Trigonal TiAlBr6 from first principles

TiAlBr6 was modelled from TiGaF6 (R-3; itself a constructed crystal) by replacing F by Br, then replacing Ga by Al.

Structure relaxed by r2SCAN in our DFT code. Relaxed separately: PBEsol (our DFT code) and the machine-learned potential PET-OMat-S.

Computing times, on virtual CPUs of a shared AMD EPYC server
Method | k-points | One run
r2SCAN (our DFT code) | 7×7×7 | 1.8 min on 1 CPU
r2SCAN (VASP) | 7×7×7 | not given
PBEsol (our DFT code) | 7×7×7 | 83 s on 1 CPU
r2SCAN+D3(BJ) (our DFT code) | 7×7×7 | 67 s on 1 CPU
PET-OMat-S | n/a | under 1 s on 1 CPU
PBEsol+DMFT (w2dynamics) | 6×6×6 | not given
One run is the wall time to compute the 8-atom cell from scratch, at fixed geometry with those k-points, plus any analysis of its bands, orbitals and charges, which differs between methods. DMFT's k-points and times are for primitive cells, which can have fewer atoms, and one run covers its bands and all the iterations of its loop.

r2SCAN tends to overstate a metal's moments. r2SCAN often misses the gap of magnetic compounds like this one. The formation energy's elemental references include the Br2 molecule. Bulk TiAlBr6 was computed with parallel spins. At its relaxed geometry under PBEsol, the lower of two antiparallel starts ends within 15 meV per magnetic atom, so the true order is left open. A review of the runs doubts the band gap from r2SCAN (our DFT code) and r2SCAN+D3(BJ) (our DFT code), as the run may have ended in a false, metastable or unconverged electronic or spin state.

The crystal is trigonal (R-3). Its primitive cell in POSCAR format:
TiAlBr6
1.0
3.2206 1.8594 5.8019
-3.2206 1.8594 5.8019
0 -3.7188 5.8019
Br Ti Al
6 1 1
Direct
0.6004 0.9075 0.2457
0.3996 0.0925 0.7543
0.9075 0.2457 0.6004
0.0925 0.7543 0.3996
0.2457 0.6004 0.9075
0.7543 0.3996 0.0925
0.5 0.5 0.5
0 0 0

Formation energy (eV/atom): r2SCAN gives −1.349, PBEsol gives −1.213, PET-OMat-S gives −1.178
Spin moment per atom (μB): r2SCAN gives 0.12, PBEsol gives 0.12
Volume per atom (Å³): r2SCAN gives 26.06, PBEsol gives 25.10, PET-OMat-S gives 26.92
Bulk modulus (GPa): PBEsol gives 33, PET-OMat-S gives 27

It has no band gap in r2SCAN, and the states at the Fermi level are mainly Ti d. GAM in the program VASP disagrees on the formation energy, giving −0.840 eV/atom. The hybrid HSE06 in our DFT code has no result, as its electronic state failed the program's own checks. The hybrid HSE06 in the program VASP has no result, as it failed a test of convergence. Dynamical mean-field theory (PBEsol+DMFT in w2dynamics; U = 4.6 eV and J = 0.57 eV on Ti d; a static U of 3 eV on Br p) describes the paramagnet at 600 K. Such results depend on U and J, and a gap is typically 0.6 eV off. The paramagnet is an insulator, whose states are 83% Ti d just below the gap and 87% just above. It has a gap of about 0.5 eV and unscreened d moments of up to 1.0 μB.

At 0 K, PBEsol finds no imaginary vibration at the zone centre.